Relaxed point defects in Bi3O2Se3 (I4/mmm)

Each is one defect in a periodic cell, named by the atoms that it adds and removes. Nearby atoms may have rearranged, and its site needn't be the most stable one. Unless it was free, the lattice is the bulk crystal's, which may come from another functional.

One interstitial Cl atom (Bi48ClO32Se48, charge +1), loosely relaxed in r2SCAN+rVV10:
129
Lattice="8.0349 -8.0349 0 8.0349 8.0349 0 6.0262 2.0087 22.3652" pbc="T T T"
Se 6.507 -6.013 1.079
Se 2.466 -1.991 1.068
Se 6.506 -2.029 1.081
Se 10.53 -2.016 1.08
Se 2.5 1.999 1.08
Se 6.522 1.978 1.06
Se 10.5 1.98 1.067
Se 6.525 6.044 1.056
Bi 8.685 0.036 2.441
Bi 12.72 0.005 2.448
Bi 8.684 7.984 2.439
Bi 4.682 -0.021 2.452
Bi 4.636 4.01 2.504
Bi 8.652 4.009 2.494
Bi 12.704 4.011 2.524
Bi 8.673 -4.023 2.552
O 10.608 -4.023 3.739
O 4.485 -2.023 3.746
O 12.583 -2.003 3.693
O 2.493 -0.051 3.705
O 10.528 0.042 3.708
O 14.555 0.022 3.743
O 4.549 1.996 3.695
O 8.476 1.993 3.693
O 12.523 2.012 3.747
O 8.48 6.032 3.692
O 8.538 -5.97 3.816
O 6.511 -4.023 3.788
O 8.538 -2.075 3.819
O 6.515 -0.032 3.751
O 6.523 4.016 3.764
O 10.508 4.011 3.767
Bi 10.624 -6.12 4.88
Bi 14.647 -2.013 4.939
Bi 10.626 -1.928 4.881
Bi 6.61 2.001 4.941
Bi 6.568 -1.96 4.972
Bi 14.606 1.946 4.967
Bi 10.629 2.015 4.98
Bi 10.625 6.006 4.978
Se 8.451 4.015 6.447
Cl 12.861 -4.012 6.521
Se 8.461 -0.056 6.477
Se 4.428 -0.022 6.502
Se 12.462 0.021 6.503
Se 16.507 0.037 6.475
Se 12.404 4.004 6.539
Se 9.951 -4.031 6.953
Se 7.592 -4.032 7.129
Bi 3.957 0.025 9.116
Bi 7.956 -0.001 9.083
Bi 11.988 -0.021 9.121
Bi 15.996 0.011 9.083
Bi 7.969 4.028 9.061
Bi 11.771 -4.01 9.178
Bi 11.968 4.026 9.168
Se 13.893 -1.994 9.712
Se 5.849 2.037 9.697
Se 9.862 2.014 9.752
Se 9.863 6.057 9.756
Bi 7.86 -4.019 9.937
Se 5.799 -1.957 9.916
Se 13.828 1.99 9.936
Se 9.863 -1.96 10.039
Se 9.867 -6.03 10.065
Se 11.873 -4.001 12.518
Se 7.868 0.003 12.645
Se 11.882 0.013 12.62
Se 15.899 0.032 12.649
Se 7.873 4.036 12.569
Se 11.891 8.053 12.614
Se 11.894 4.034 12.664
Se 15.897 4.03 12.988
Bi 13.903 -2.008 13.165
Bi 5.87 2.03 13.171
Bi 9.863 2.033 13.195
Bi 9.865 6.029 13.194
Bi 9.911 -1.957 13.276
Bi 13.854 1.977 13.276
Bi 17.948 1.973 13.287
Bi 13.856 6.078 13.277
Se 13.798 -2.019 15.811
Se 5.762 2.019 15.818
Se 9.794 2.01 15.837
Se 9.789 6.026 15.837
Se 9.798 -2.001 15.906
Se 13.792 1.993 15.899
Se 17.834 1.993 15.916
Se 13.789 6.036 15.902
Bi 11.708 -4.024 17.323
Bi 7.681 0.002 17.311
Bi 11.699 -0.007 17.311
Bi 15.714 -0.011 17.315
Bi 7.675 4.013 17.305
Bi 11.69 4.015 17.304
Bi 15.721 4.011 17.326
Bi 11.699 8.031 17.313
O 11.766 -2.011 18.541
O 15.777 -2.016 18.53
O 7.744 2.011 18.524
O 11.754 2.008 18.535
O 15.778 2.001 18.538
O 19.804 2.008 18.539
O 11.756 6.021 18.538
O 15.779 6.027 18.534
O 13.787 -4.02 18.554
O 9.763 0.001 18.559
O 13.788 -0.014 18.564
O 17.799 -0.011 18.562
O 9.762 4.013 18.551
O 13.792 4.011 18.566
O 17.8 4.014 18.569
O 13.794 8.041 18.562
Bi 9.63 -2.011 19.776
Bi 13.647 -2.012 19.784
Bi 5.612 2 19.779
Bi 9.626 2.009 19.772
Bi 13.638 2.005 19.779
Bi 17.658 1.998 19.782
Bi 9.625 6.019 19.777
Bi 13.646 6.019 19.775
Se 11.772 -4.023 21.222
Se 15.794 -4.022 21.223
Se 7.752 -0.007 21.206
Se 11.77 -0.01 21.223
Se 15.795 -0.008 21.223
Se 19.811 0.003 21.203
Se 11.781 4.009 21.209
Se 15.784 4.008 21.205

One interstitial Cl atom (Bi48ClO32Se48, atomic moments summing to 0.7 μB), loosely relaxed in r2SCAN+rVV10:
129
Lattice="8.0349 -8.0349 0 8.0349 8.0349 0 6.0262 2.0087 22.3652" pbc="T T T"
Cl 4.037 4.019 0
Se 9.903 -6.142 1.165
Se 6.022 -2.009 1.165
Se 9.908 -1.884 1.164
Se 14.217 -1.872 1.162
Se 6.184 1.883 1.166
Se 10.059 2.019 1.164
Se 14.057 2.021 1.165
Se 10.059 6.028 1.164
Bi 8.042 -4.012 2.629
Bi 4.023 0.01 2.633
Bi 8.042 0.004 2.592
Bi 12.058 0.002 2.633
Bi 16.077 0.008 2.592
Bi 8.039 4.024 2.63
Bi 12.058 4.024 2.618
Bi 12.057 -4.013 2.703
O 4.023 -2.004 3.834
O 12.058 2.015 3.834
O 8.036 -6.003 3.857
O 6.022 -4.013 3.851
O 10.031 -4.013 3.874
O 8.036 -2.022 3.856
O 12.061 -1.988 3.863
O 2.035 0.002 3.867
O 6.015 0 3.864
O 10.071 0.006 3.866
O 14.05 0.008 3.865
O 4.025 1.997 3.865
O 8.048 2.029 3.853
O 6.054 4.022 3.873
O 10.058 4.022 3.852
O 8.048 6.017 3.854
Bi 10.038 -6.033 5.099
Bi 6.033 -2.003 5.082
Bi 10.038 -1.992 5.098
Bi 14.081 -1.992 5.096
Bi 6.047 2.002 5.096
Bi 10.05 2.013 5.082
Bi 14.068 2.013 5.082
Bi 10.05 6.032 5.083
Se 8.037 -4.012 6.548
Se 12.061 -4.014 6.539
Se 8.043 0.002 6.537
Se 12.059 0.002 6.549
Se 16.078 0.003 6.537
Se 8.046 4.02 6.549
Se 12.059 4.02 6.54
Se 4.026 0.003 6.55
Bi 8.035 -4.017 9.196
Bi 12.06 -4.017 9.188
Bi 4.024 0.001 9.197
Bi 8.037 0.001 9.189
Bi 12.059 0.002 9.196
Bi 16.072 0.002 9.19
Bi 8.038 4.018 9.196
Bi 12.059 4.019 9.188
Se 10.045 -6.031 9.729
Se 6.029 -2.01 9.733
Se 10.045 -2.009 9.732
Se 14.066 -2.01 9.73
Se 6.032 2.005 9.734
Se 10.045 2.006 9.731
Se 14.064 2.006 9.739
Se 10.044 6.025 9.736
Se 12.053 -4.017 12.623
Se 8.035 0.001 12.627
Se 12.054 0.003 12.633
Se 16.071 0.002 12.63
Se 8.036 4.019 12.636
Se 12.055 4.021 12.629
Se 16.072 4.021 12.634
Se 12.055 8.038 12.635
Bi 10.053 -2.016 13.181
Bi 14.054 -2.017 13.167
Bi 6.02 2.014 13.169
Bi 10.053 2.013 13.168
Bi 14.055 2.015 13.17
Bi 18.088 2.013 13.168
Bi 10.053 6.019 13.181
Bi 14.056 6.019 13.168
Se 10.047 -2.013 15.827
Se 14.064 -2.015 15.815
Se 6.033 2.003 15.825
Se 10.05 2.001 15.815
Se 14.067 2.003 15.826
Se 18.085 1.999 15.813
Se 10.048 6.022 15.828
Se 14.073 6.02 15.816
Bi 12.058 -4.023 17.281
Bi 8.041 -0.004 17.284
Bi 12.058 -0.004 17.282
Bi 16.064 0.007 17.267
Bi 8.029 4 17.266
Bi 12.072 4.001 17.268
Bi 16.076 4.011 17.282
Bi 12.072 8.041 17.268
O 14.059 -4.004 18.506
O 12.048 -2.014 18.512
O 16.056 -2.013 18.49
O 10.048 -0.006 18.531
O 14.059 -0.022 18.508
O 18.084 0.013 18.5
O 8.06 2.002 18.499
O 12.039 2.001 18.499
O 16.094 2.007 18.5
O 20.075 2.008 18.499
O 10.049 3.997 18.501
O 14.071 4.028 18.51
O 18.083 4.013 18.53
O 12.078 6.022 18.492
O 16.083 6.022 18.513
O 14.071 8.016 18.512
Bi 10.049 -2.015 19.746
Bi 14.067 -2.015 19.734
Bi 10.048 2.007 19.732
Bi 18.084 2 19.731
Bi 10.045 6.022 19.662
Bi 14.064 6.02 19.734
Bi 6.031 2.006 19.773
Bi 14.066 2.001 19.773
Se 12.048 -4.014 21.2
Se 8.05 -0.008 21.201
Se 12.049 -0.012 21.2
Se 15.929 0.117 21.199
Se 7.896 3.893 21.2
Se 12.206 3.884 21.203
Se 16.083 4.017 21.201
Se 12.21 8.161 21.199

One interstitial C atom (Bi48CO32Se48, charge +2), loosely relaxed in r2SCAN+rVV10:
129
Lattice="8.0349 -8.0349 0 8.0349 8.0349 0 6.0262 2.0087 22.3652" pbc="T T T"
Se 14.194 1.92 1.13
Se 10.399 5.766 1.094
Se 10.1 -6.005 1.192
Se 6.16 -2.074 1.193
Se 10.087 -2.036 1.21
Se 14.039 -2.041 1.182
Se 10.135 1.922 1.186
Se 6.076 2.002 1.173
Bi 8.305 7.762 1.766
Bi 12.079 -4.011 2.628
Bi 8.043 -3.865 2.601
Bi 4.09 -0.008 2.558
Bi 8.043 0.027 2.576
Bi 11.941 0.045 2.609
Bi 8.09 3.969 2.566
Bi 12.159 3.951 2.699
C 15.297 0.756 3.526
O 2.079 0.029 3.702
O 8.049 5.998 3.671
O 10.064 -4.036 3.846
O 4.048 -2.011 3.799
O 8.041 -1.986 3.833
O 12.106 -1.997 3.838
O 6.066 0.007 3.844
O 10.06 0.018 3.849
O 4.084 1.988 3.833
O 8.061 2.007 3.829
O 6.093 3.988 3.835
O 10.08 4.002 3.819
O 7.712 -6.18 3.989
O 6.053 -3.999 3.977
O 14.211 0.268 4.006
O 12.067 2.005 3.96
Bi 10.006 6.109 4.915
Bi 10.267 -6.119 5.102
Bi 14.195 -2.178 5.091
Bi 6.05 -1.96 5.106
Bi 10.116 -2.035 5.09
Bi 6.111 1.966 5.106
Bi 10.039 2.027 5.115
Bi 13.84 2.276 5.555
Se 8.053 -3.993 6.544
Se 12.064 -4.005 6.514
Se 8.048 0.005 6.534
Se 12.049 -0.007 6.547
Se 3.998 0.055 6.535
Se 8.007 4.06 6.527
Se 16.087 0.015 6.552
Se 11.933 4.152 6.618
Bi 8.013 -3.973 9.208
Bi 12.022 -3.981 9.218
Bi 8.012 0.036 9.2
Bi 12.012 0.033 9.207
Bi 16.068 0.016 9.192
Bi 3.974 0.051 9.236
Bi 8 4.069 9.226
Bi 12.017 4.06 9.317
Se 14.031 2.047 9.618
Se 10.021 -5.989 9.735
Se 5.995 -1.961 9.719
Se 10.014 -1.97 9.73
Se 14.029 -1.977 9.737
Se 6.001 2.045 9.731
Se 10.006 2.047 9.718
Se 10.022 6.059 9.776
Se 12.036 -3.986 12.592
Se 8.017 0.032 12.604
Se 12.036 0.03 12.608
Se 16.05 0.032 12.625
Se 8.014 4.049 12.594
Se 12.037 4.046 12.615
Se 16.049 4.049 12.606
Se 12.035 8.068 12.594
Bi 10.029 -1.999 13.19
Bi 14.047 -1.997 13.197
Bi 6.012 2.024 13.197
Bi 10.026 2.019 13.194
Bi 14.05 2.017 13.195
Bi 18.061 2.023 13.194
Bi 10.023 6.043 13.197
Bi 14.05 6.042 13.197
Se 10.028 -2.018 15.835
Se 14.049 -2.022 15.836
Se 6.012 2 15.84
Se 10.031 2 15.838
Se 14.048 2 15.832
Se 18.068 1.996 15.837
Se 10.037 6.014 15.843
Se 14.047 6.017 15.84
Bi 12.016 -4.013 17.278
Bi 8.009 -0.009 17.302
Bi 12.031 -0.011 17.298
Bi 16.052 -0.015 17.303
Bi 8.023 4.014 17.291
Bi 12.037 3.998 17.299
Bi 16.047 4.003 17.297
Bi 12.027 8.015 17.291
O 14.042 -4.015 18.526
O 12.028 -2.016 18.529
O 16.06 -2.019 18.534
O 10.033 -0.006 18.537
O 14.048 -0.014 18.545
O 18.064 -0.018 18.546
O 8.018 2.005 18.536
O 12.038 1.993 18.533
O 16.051 1.993 18.532
O 20.06 2.002 18.515
O 10.03 4.004 18.546
O 14.048 3.999 18.546
O 18.059 4.013 18.54
O 12.037 6.013 18.532
O 16.046 6.009 18.523
O 14.044 8.025 18.553
Bi 5.97 2.033 19.726
Bi 10.003 -2.009 19.755
Bi 14.028 -2.021 19.757
Bi 10.014 2.004 19.758
Bi 14.035 1.993 19.765
Bi 18.057 2.005 19.755
Bi 10.021 6.013 19.761
Bi 14.028 6.011 19.758
Se 12.004 -4.01 21.165
Se 7.993 0 21.179
Se 12.046 -0.039 21.221
Se 16.055 -0.014 21.233
Se 8.007 4.008 21.213
Se 12.043 3.997 21.198
Se 16.072 3.986 21.213
Se 12.035 8.037 21.202

One interstitial C atom (Bi48CO32Se48, charge +4), loosely relaxed in r2SCAN+rVV10:
129
Lattice="8.0349 -8.0349 0 8.0349 8.0349 0 6.0262 2.0087 22.3652" pbc="T T T"
Se 14.198 -1.846 1.053
Se 10.058 -1.974 1.166
Se 6.06 -1.945 1.208
Se 6.043 2.035 1.161
Se 10.069 2.056 1.153
Se 14.132 2.13 1.177
Se 10.149 6.139 1.182
Se 10.124 -5.923 1.266
Bi 12.367 -3.666 2.124
Bi 12.06 0.096 2.549
Bi 12.048 4.047 2.534
Bi 8.104 4.058 2.541
Bi 7.909 -4.001 2.576
Bi 3.988 -0.075 2.582
Bi 8.046 0.048 2.579
Bi 16.158 0.124 2.636
O 12.113 -1.936 3.672
O 6.096 4.077 3.695
O 6.016 -4.006 3.816
O 4 -1.988 3.802
O 8.086 -1.976 3.83
O 6.041 0.076 3.837
O 10.082 0.069 3.819
O 14.073 0.06 3.804
O 8.089 2.072 3.799
O 12.051 2.062 3.804
O 10.067 4.041 3.813
O 8.064 6.067 3.785
O 8.036 -6.024 3.956
O 1.98 0.027 3.96
O 10.424 -4.041 4.111
O 3.972 2.432 4.083
C 11.396 -4.646 4.682
Bi 14.054 -1.986 4.917
Bi 6.047 -1.942 5.068
Bi 10.041 -1.756 5.138
Bi 13.966 2.044 5.077
Bi 6.249 2.077 5.116
Bi 10.094 2.087 5.091
Bi 10.05 5.965 5.073
Bi 9.548 -6.479 5.62
Se 12.043 -4.024 6.39
Se 8.011 -3.983 6.501
Se 4.037 0.004 6.489
Se 8.031 0.009 6.54
Se 12.025 0.031 6.495
Se 8.056 4.012 6.504
Se 12.056 4.045 6.512
Se 15.881 -0.177 6.738
Bi 7.993 -4.019 9.15
Bi 4.009 -0.06 9.132
Bi 12.024 -0.007 9.165
Bi 8.022 3.99 9.174
Bi 12.032 4.005 9.18
Bi 8.023 -0.019 9.265
Se 10.016 -6.076 9.424
Bi 16.05 -0.022 9.547
Se 14.002 -2.076 9.567
Se 10.027 -2.048 9.622
Se 5.998 1.962 9.61
Se 6.004 -2.05 9.71
Se 10.022 1.974 9.704
Se 14.026 1.98 9.706
Se 10.022 5.973 9.709
Bi 12.019 -4.051 9.856
Se 8.016 -0.032 12.52
Se 12.035 3.984 12.547
Se 12.027 -4.059 12.638
Se 12.038 -0.036 12.552
Se 16.052 -0.034 12.596
Se 8.001 3.981 12.562
Se 16.069 3.978 12.568
Se 12.028 8.002 12.56
Bi 9.978 -1.969 13.206
Bi 14.079 -1.998 13.21
Bi 6.068 1.919 13.203
Bi 18.03 1.936 13.217
Bi 10.043 1.997 13.188
Bi 14.023 2.02 13.201
Bi 10.063 5.965 13.203
Bi 14.042 5.987 13.185
Se 10.045 -2.012 15.821
Se 14.069 -2.02 15.818
Se 6.035 1.983 15.816
Se 10.053 1.996 15.817
Se 14.066 2.001 15.828
Se 18.084 1.989 15.821
Se 10.055 6.005 15.831
Se 14.068 6.01 15.818
Bi 12.06 -4.029 17.325
Bi 8.043 -0.019 17.307
Bi 12.057 -0.006 17.312
Bi 16.071 -0.013 17.303
Bi 8.045 3.987 17.286
Bi 12.063 3.993 17.289
Bi 16.071 4.011 17.293
Bi 12.065 8.007 17.298
O 14.068 -4.032 18.539
O 12.063 -2.02 18.532
O 16.066 -2.031 18.517
O 10.053 -0.008 18.547
O 14.07 -0.013 18.543
O 18.077 -0.017 18.532
O 8.041 2 18.53
O 12.061 1.995 18.534
O 16.078 1.997 18.518
O 20.095 2.003 18.518
O 10.041 3.99 18.529
O 14.072 4.003 18.532
O 18.091 4.01 18.535
O 12.058 6.005 18.522
O 16.083 6.015 18.526
O 14.075 8.02 18.534
Bi 18.069 1.982 19.748
Bi 10.02 5.976 19.734
Bi 10.046 -2.031 19.763
Bi 14.076 -2.039 19.766
Bi 6.035 1.99 19.755
Bi 10.039 1.996 19.766
Bi 14.067 1.988 19.762
Bi 14.06 5.988 19.752
Se 12.036 7.994 21.105
Se 12.072 -4.024 21.207
Se 8.042 0.004 21.212
Se 12.064 -0.007 21.232
Se 16.089 -0.014 21.188
Se 12.059 4.012 21.183
Se 16.082 4.01 21.18
Se 8.033 3.996 21.276

One interstitial C atom (Bi48CO32Se48), loosely relaxed in r2SCAN+rVV10:
129
Lattice="8.0349 -8.0349 0 8.0349 8.0349 0 6.0262 2.0087 22.3652" pbc="T T T"
Se 10.606 5.606 0.992
Se 6.3 -2.172 1.176
Se 10.199 -2.134 1.213
Se 10.272 1.815 1.183
Se 6.197 1.926 1.172
Se 2.169 1.952 1.18
Se 6.146 5.93 1.184
Se 14.4 1.723 1.564
Bi 8.546 7.603 1.939
Bi 4.268 -0.147 2.526
Bi 8.273 3.845 2.537
Bi 12.251 -4.113 2.598
Bi 8.236 -0.129 2.583
Bi 8.188 -4.071 2.658
Bi 12.192 -0.047 2.665
Bi 12.358 3.784 2.681
C 15.249 0.878 3.26
O 2.204 -0.085 3.677
O 8.191 5.911 3.671
O 4.173 -2.096 3.794
O 6.181 -0.077 3.834
O 4.183 1.898 3.807
O 8.179 1.929 3.815
O 6.224 3.924 3.809
O 10.202 3.921 3.828
O 10.175 -4.131 3.857
O 8.138 -2.083 3.851
O 12.223 -2.085 3.856
O 10.174 -0.072 3.873
O 7.868 -6.212 4.01
O 6.15 -4.071 4.025
O 14.298 0.201 3.992
O 12.14 1.919 3.983
Bi 10.199 5.965 4.912
Bi 10.314 -6.228 5.034
Bi 14.369 -2.175 5.032
Bi 10.261 -2.121 5.083
Bi 6.18 -2.046 5.109
Bi 6.214 1.905 5.058
Bi 10.164 1.93 5.116
Bi 14.068 2.126 5.541
Se 12.157 -4.095 6.504
Se 4.087 -0.021 6.525
Se 8.097 3.999 6.525
Se 8.146 -4.065 6.571
Se 8.133 -0.052 6.551
Se 12.144 -0.09 6.558
Se 16.159 -0.041 6.558
Se 12.042 4.054 6.61
Bi 8.046 -4.022 9.224
Bi 12.067 -4.031 9.158
Bi 4.015 0.014 9.195
Bi 8.043 0.004 9.197
Bi 12.055 -0.01 9.203
Bi 16.095 -0.022 9.184
Bi 8.032 4.031 9.197
Bi 12.05 4.023 9.281
Se 14.059 2.025 9.632
Se 10.043 -6.004 9.735
Se 6.02 -1.979 9.706
Se 10.039 -1.996 9.715
Se 14.049 -1.995 9.735
Se 6.018 2.035 9.721
Se 10.028 2.035 9.706
Se 10.04 6.047 9.764
Se 12.002 -3.974 12.585
Se 7.987 0.048 12.599
Se 12.001 0.047 12.594
Se 16.025 0.045 12.616
Se 7.988 4.061 12.588
Se 12.004 4.061 12.599
Se 16.021 4.061 12.6
Se 12.006 8.083 12.58
Bi 9.981 -1.96 13.195
Bi 13.999 -1.963 13.206
Bi 5.961 2.069 13.212
Bi 9.976 2.066 13.193
Bi 14.001 2.057 13.19
Bi 18.018 2.062 13.205
Bi 9.978 6.078 13.208
Bi 13.996 6.082 13.197
Se 13.943 -1.951 15.834
Se 9.929 -1.937 15.819
Se 5.902 2.086 15.839
Se 9.921 2.091 15.813
Se 13.941 2.072 15.805
Se 17.978 2.074 15.83
Se 9.937 6.089 15.831
Se 13.929 6.107 15.816
Bi 11.889 -3.92 17.292
Bi 11.89 0.111 17.289
Bi 7.9 4.104 17.312
Bi 11.901 4.094 17.328
Bi 15.89 4.104 17.288
Bi 11.894 8.098 17.313
Bi 7.872 0.088 17.366
Bi 15.921 0.079 17.351
O 13.954 -3.926 18.499
O 11.901 -1.87 18.461
O 15.956 -1.943 18.539
O 9.925 0.113 18.527
O 13.929 0.089 18.545
O 11.925 2.082 18.546
O 15.914 2.087 18.531
O 19.935 2.058 18.489
O 17.879 4.105 18.465
O 11.924 6.093 18.544
O 15.891 6.08 18.512
O 17.956 0.058 18.554
O 7.901 2.103 18.551
O 9.926 4.086 18.56
O 13.926 4.082 18.558
O 13.922 8.113 18.575
Bi 13.776 -5.821 19.8
Bi 9.934 -1.982 19.781
Bi 13.795 -1.955 19.794
Bi 9.841 2.088 19.768
Bi 13.9 2.089 19.763
Bi 17.949 2.194 19.787
Bi 9.853 6.139 19.779
Bi 13.899 6.138 19.766
Se 11.831 -3.868 20.987
Se 15.899 -3.928 21.227
Se 11.917 0.034 21.239
Se 7.843 0.105 21.207
Se 19.93 0.119 21.229
Se 11.911 4.09 21.222
Se 15.969 4.086 21.241
Se 15.928 0.061 21.257

One interstitial C atom (Bi48CO32Se48, charge +3, atomic moments summing to 0.6 μB), loosely relaxed in r2SCAN+rVV10:
129
Lattice="8.0349 -8.0349 0 8.0349 8.0349 0 6.0262 2.0087 22.3652" pbc="T T T"
Se 14.051 -1.896 1.148
Se 10.044 -5.938 1.162
Se 6.019 -1.945 1.174
Se 10.04 -1.929 1.164
Se 6.018 2.074 1.161
Se 10.027 2.099 1.161
Se 14.054 2.116 1.167
Se 10.036 6.107 1.163
Bi 8.043 -3.901 2.544
Bi 4.019 0.103 2.51
Bi 8.014 0.102 2.508
Bi 12.035 0.116 2.471
Bi 16.067 0.117 2.471
Bi 12.025 4.134 2.544
Bi 12.053 -3.917 2.571
Bi 8.015 4.119 2.57
O 14.053 0.129 3.743
O 8.066 -5.945 3.789
O 6.019 -3.943 3.79
O 10.082 -3.939 3.833
O 3.982 -1.924 3.802
O 8.055 -1.925 3.8
O 12.045 -1.903 3.768
O 2.005 0.081 3.796
O 6.019 0.051 3.794
O 10.032 0.083 3.796
O 4.022 2.082 3.799
O 8.017 2.082 3.796
O 12.005 2.09 3.79
O 6.019 4.1 3.846
O 9.99 4.097 3.832
O 8.027 6.132 3.769
Bi 14.052 -1.796 4.893
Bi 9.996 -5.981 4.964
Bi 6.016 -1.91 5.039
Bi 10.008 -1.881 4.993
Bi 6.018 2.047 4.975
Bi 10.071 2.053 4.964
Bi 14.051 2.145 5.018
Bi 10.059 6.155 4.993
Se 8.059 -3.969 6.498
Se 4.028 0.038 6.518
Se 8.011 0.038 6.517
Se 12.04 0.082 6.459
Se 16.065 0.085 6.46
Se 12.022 4.063 6.499
Se 12.372 -3.961 6.916
Se 7.717 4.076 6.915
C 14.062 -3.293 7.47
Bi 8.007 -4.06 9.135
Se 14.059 -2.229 9.072
Bi 12.042 -0.061 9.066
Bi 16.074 -0.06 9.067
Bi 12.077 3.975 9.136
Bi 4.032 -0.08 9.154
Bi 8.017 -0.082 9.151
Se 6.026 -2.057 9.735
Se 10.042 -2.057 9.706
Se 14.059 1.931 9.671
Se 10.044 5.981 9.704
Se 9.968 -6.143 9.797
Bi 11.915 -4.212 9.786
Se 10.116 1.893 9.795
Bi 8.171 3.824 9.785
Se 6.026 1.914 9.851
Se 12.076 -0.089 12.532
Se 16.048 -0.089 12.532
Se 8.042 -0.063 12.589
Se 12.048 3.955 12.584
Se 16.076 3.956 12.581
Se 12.049 7.972 12.59
Se 12.048 -4.097 12.74
Se 8.042 3.937 12.738
Bi 10.004 -2.035 13.224
Bi 10.105 1.923 13.248
Bi 18.024 1.923 13.246
Bi 14.064 1.986 13.19
Bi 10.09 6 13.222
Bi 14.064 5.951 13.215
Bi 14.064 -1.991 13.271
Bi 6.03 1.869 13.264
Se 10.05 -2.025 15.845
Se 14.066 1.984 15.822
Se 10.053 6.01 15.844
Se 14.068 6.004 15.84
Se 14.067 -2.017 15.855
Se 6.035 1.973 15.877
Se 10.059 1.98 15.862
Se 18.077 1.978 15.861
Bi 12.05 -4.043 17.337
Bi 8.043 -0.03 17.323
Bi 12.056 -0.012 17.329
Bi 16.081 -0.013 17.327
Bi 8.052 3.992 17.337
Bi 12.069 3.998 17.319
Bi 16.07 3.997 17.317
Bi 12.063 8.002 17.323
O 12.06 -2.033 18.541
O 16.074 -2.033 18.54
O 8.045 1.989 18.544
O 12.061 1.989 18.543
O 16.074 1.99 18.542
O 20.092 1.99 18.542
O 14.068 3.993 18.549
O 12.06 6.002 18.543
O 16.078 6.002 18.543
O 14.067 -4.038 18.551
O 10.053 -0.025 18.558
O 14.066 -0.023 18.555
O 18.083 -0.025 18.555
O 10.049 3.994 18.552
O 18.087 3.994 18.551
O 14.069 8.006 18.556
Bi 10.052 -2.047 19.783
Bi 14.068 -2.046 19.784
Bi 6.033 1.967 19.781
Bi 10.051 1.972 19.787
Bi 14.069 1.971 19.783
Bi 18.087 1.967 19.783
Bi 10.05 5.988 19.786
Bi 14.071 5.987 19.788
Se 12.061 -4.046 21.198
Se 8.042 -0.024 21.193
Se 12.058 -0.027 21.201
Se 16.078 -0.026 21.194
Se 8.045 3.989 21.192
Se 12.058 3.989 21.191
Se 16.076 3.991 21.191
Se 12.06 8.008 21.181

One interstitial Fe atom (Bi48FeO32Se48, charge +2, atomic moments summing to 2 μB), loosely relaxed in r2SCAN+rVV10:
129
Lattice="8.0349 -8.0349 0 8.0349 8.0349 0 6.0262 2.0087 22.3652" pbc="T T T"
Bi 12.055 -4.012 1.062
Se 10.01 -6.051 1.154
Se 6.034 -2.012 1.209
Se 10.005 -1.977 1.154
Se 14.1 -1.976 1.155
Se 6.062 1.983 1.156
Se 10.036 2.023 1.211
Se 14.068 2.02 1.211
Se 10.038 6.024 1.21
Bi 7.969 -4.012 2.627
Bi 8.109 4.023 2.624
Bi 12.057 4.023 2.594
Bi 4.02 0 2.663
Bi 8.037 0.005 2.698
Bi 12.055 0.011 2.662
Bi 16.071 0.004 2.699
Fe 12.051 -4.015 3.716
O 4.02 -2 3.849
O 12.055 2.009 3.848
O 8.051 -6.008 3.868
O 6.03 -4.014 3.859
O 10.224 -4.015 3.9
O 12.051 -2.097 3.907
O 8.052 -2.019 3.868
O 2.019 0.017 3.884
O 6.018 0.02 3.884
O 10.054 -0.01 3.883
O 14.052 -0.012 3.885
O 8.022 2.029 3.868
O 4.016 2.101 3.908
O 5.843 4.02 3.9
O 10.044 4.022 3.856
O 8.021 6.015 3.868
Bi 6.012 -2.022 5.129
Bi 10.059 2.031 5.127
Bi 14.046 2.031 5.129
Bi 10.059 6.014 5.128
Bi 10.027 -6.063 5.168
Bi 10.028 -1.963 5.166
Bi 14.077 -1.966 5.165
Bi 6.044 1.975 5.166
Se 8.025 -4.011 6.533
Se 4.018 -0.012 6.545
Se 12.047 0.014 6.546
Se 8.048 4.019 6.532
Se 12.054 4.021 6.53
Se 12.053 -4.017 6.637
Se 8.035 0.007 6.551
Se 16.071 0.002 6.555
Bi 8.033 -4.021 9.205
Bi 4.022 0.005 9.219
Bi 8.032 0.002 9.231
Bi 12.058 -0.002 9.22
Bi 16.066 0.001 9.232
Bi 8.03 4.014 9.205
Bi 12.059 4.013 9.215
Bi 12.055 -4.021 9.293
Se 10.038 -6.034 9.747
Se 6.027 -2.016 9.735
Se 10.039 -2.009 9.746
Se 14.067 -2.009 9.745
Se 6.033 1.999 9.743
Se 10.047 2.005 9.733
Se 14.063 2.003 9.737
Se 10.046 6.021 9.732
Se 12.049 -4.012 12.637
Se 8.034 0 12.605
Se 12.053 0.002 12.609
Se 16.067 -0.001 12.608
Se 8.035 4.02 12.603
Se 12.053 4.023 12.602
Se 16.07 4.02 12.603
Se 12.053 8.037 12.609
Bi 10.03 -2.007 13.204
Bi 14.072 -2.01 13.199
Bi 6.037 2.005 13.195
Bi 10.033 2.009 13.196
Bi 14.068 2.009 13.191
Bi 18.066 2.003 13.2
Bi 10.035 6.023 13.201
Bi 14.068 6.023 13.196
Se 10.041 -2.015 15.847
Se 14.058 -2.017 15.843
Se 6.025 1.997 15.842
Se 10.043 1.999 15.842
Se 14.058 2.003 15.839
Se 18.076 2.002 15.844
Se 10.044 6.017 15.844
Se 14.06 6.017 15.841
Bi 12.047 -4.021 17.292
Bi 8.035 -0.013 17.292
Bi 12.047 -0.012 17.292
Bi 16.058 0.003 17.273
Bi 8.023 3.998 17.273
Bi 12.06 3.998 17.274
Bi 16.07 4.014 17.291
Bi 12.059 8.037 17.275
O 14.057 -4.025 18.536
O 12.047 -2.016 18.537
O 16.059 -2.015 18.51
O 10.041 -0.014 18.546
O 14.056 -0.007 18.536
O 18.076 0.007 18.525
O 8.034 1.997 18.524
O 12.049 1.997 18.525
O 16.067 2.007 18.524
O 20.084 2.007 18.525
O 10.041 3.996 18.525
O 14.059 4.009 18.536
O 18.076 4.016 18.546
O 12.058 6.019 18.511
O 16.068 6.019 18.536
O 14.06 8.027 18.537
Bi 14.05 -2.017 19.748
Bi 6.023 2.001 19.748
Bi 10.04 1.989 19.747
Bi 14.058 2 19.747
Bi 18.076 2.012 19.747
Bi 10.04 6.018 19.666
Bi 14.066 6.018 19.748
Bi 10.039 -2.017 19.774
Se 12.057 -4.02 21.23
Se 8.022 -0.008 21.23
Se 12.057 -0.009 21.229
Se 16.05 0.018 21.174
Se 8.022 3.987 21.174
Se 12.064 3.981 21.175
Se 16.058 4.013 21.232
Se 12.068 8.054 21.174
